Relaxed structures: R-3m Sb(0001) on F-43m BN(110)

6 cells of Sb(0001) on 10 of BN(110), with [2-1-10] along [3-32]; the film is strained by −1.7% and −3.7% in the plane and +3.6% along its normal. The learned potential PET-MAD placed the film on the substrate, for up to three pairs of terminations. DFT then relaxed up to 6 Å on each side of the interface, with the rest of the substrate held and the rest of the film rigid, and the same atoms of each slab alone.

The strained slab of R-3m Sb(0001) alone (Sb48), relaxed in r2SCAN+rVV10:
48
Lattice="-7.6592 3.6106 0 -2.5531 -10.8317 0 0 0 26.88" pbc="T T F"
Sb -5.735 -6.568 6.759
Sb -9.565 -4.764 6.756
Sb -2.33 -4.162 6.758
Sb -6.159 -2.357 6.756
Sb -2.754 0.051 6.758
Sb -6.586 1.857 6.759
Sb -4.324 -8.559 8.316
Sb -8.153 -6.754 8.315
Sb -4.749 -4.348 8.315
Sb -8.578 -2.544 8.315
Sb -1.344 -1.942 8.315
Sb -5.174 -0.137 8.315
Sb -2.927 -10.538 10.721
Sb -6.756 -8.733 10.722
Sb -3.352 -6.326 10.722
Sb -7.182 -4.521 10.722
Sb -3.777 -2.114 10.722
Sb -7.607 -0.308 10.722
Sb -5.774 -6.512 12.272
Sb -9.604 -4.707 12.272
Sb -2.37 -4.105 12.272
Sb -6.199 -2.3 12.272
Sb -2.795 0.107 12.272
Sb -6.625 1.912 12.272
Sb -4.348 -8.525 14.614
Sb -8.178 -6.719 14.614
Sb -4.773 -4.312 14.614
Sb -8.603 -2.507 14.614
Sb -1.369 -1.905 14.614
Sb -5.199 -0.1 14.614
Sb -2.935 -10.517 16.163
Sb -6.764 -8.712 16.163
Sb -3.36 -6.305 16.163
Sb -7.19 -4.499 16.163
Sb -3.786 -2.092 16.163
Sb -7.615 -0.287 16.163
Sb -1.96 -8.288 18.567
Sb -5.789 -6.483 18.567
Sb -2.385 -4.076 18.567
Sb -6.215 -2.271 18.567
Sb -2.811 0.136 18.567
Sb -6.64 1.942 18.567
Sb -4.379 -8.481 20.124
Sb -8.208 -6.675 20.124
Sb -4.804 -4.268 20.124
Sb -8.634 -2.463 20.124
Sb -1.4 -1.861 20.124
Sb -5.23 -0.056 20.124
